Relaxed structures from a DFT study of a free-standing 1.05 nm thick (100) film of IrAl (Pm-3m); 7 atomic layers, both faces Al-terminated

They can include metastable forms, forms that only their symmetry keeps from distorting, and reference structures, such as a clean host or a free molecule. Many lattices were held, and may come from another functional.

A film (4 Al and 3 Ir atoms), relaxed in PBEsol:
7
Lattice="2.994 0 0 0 2.994 0 0 0 24" pbc="T T F"
Al 1.497 1.497 7.414
Ir 0 0 8.893
Al 1.497 1.497 10.477
Ir 0 0 12
Al 1.497 1.497 13.523
Ir 0 0 15.107
Al 1.497 1.497 16.586

A film (4 Al and 3 Ir atoms), relaxed in r2SCAN:
7
Lattice="2.994 0 0 0 2.994 0 0 0 24" pbc="T T F"
Al 1.497 1.497 7.42
Ir 0 0 8.882
Al 1.497 1.497 10.476
Ir 0 0 12
Al 1.497 1.497 13.524
Ir 0 0 15.118
Al 1.497 1.497 16.58

A film (4 Al and 3 Ir atoms, net moment 1.4 μB), relaxed in r2SCAN:
7
Lattice="2.994 0 0 0 2.994 0 0 0 24" pbc="T T F"
Al 1.497 1.497 7.456
Ir 0 0 8.931
Al 1.497 1.497 10.486
Ir 0 0 12
Al 1.497 1.497 13.514
Ir 0 0 15.069
Al 1.497 1.497 16.544
